Relaxed structures from a DFT study of the gas-phase insertion NbCl5 + SiF2 → Nb(SiClF2)Cl4

They can include metastable forms and fragments. Learned potentials proposed many of the starting structures.

A free molecule (5 Cl, 2 F, 1 Nb and 1 Si atoms, singlet), relaxed in ωB97X-D3(BJ):
9
pbc="F F F"
Nb 0.283 0.594 1.024
Cl -0.955 2.25 1.884
Cl 2.181 -0.089 2.036
Cl -0.996 -1.156 1.749
Cl 1.328 1.807 -0.608
F -0.55 0.329 -2.479
Si -0.483 -0.54 -1.154
F -1.861 -1.325 -1.156
Cl 1.053 -1.871 -1.296

The reactants' complex (5 Cl, 2 F, 1 Nb and 1 Si atoms, singlet), relaxed in ωB97X-D3(BJ):
9
pbc="F F F"
Nb -0.521 0.411 0.71
Cl -0.676 2.655 0.581
Cl -2.392 0.092 -0.586
Cl 1.637 0.461 1.446
Cl -0.035 -1.942 0.146
Cl -1.483 0.015 2.679
F 2.285 -1.136 -1.646
Si 0.734 -1.052 -2.055
F 0.452 0.495 -1.274
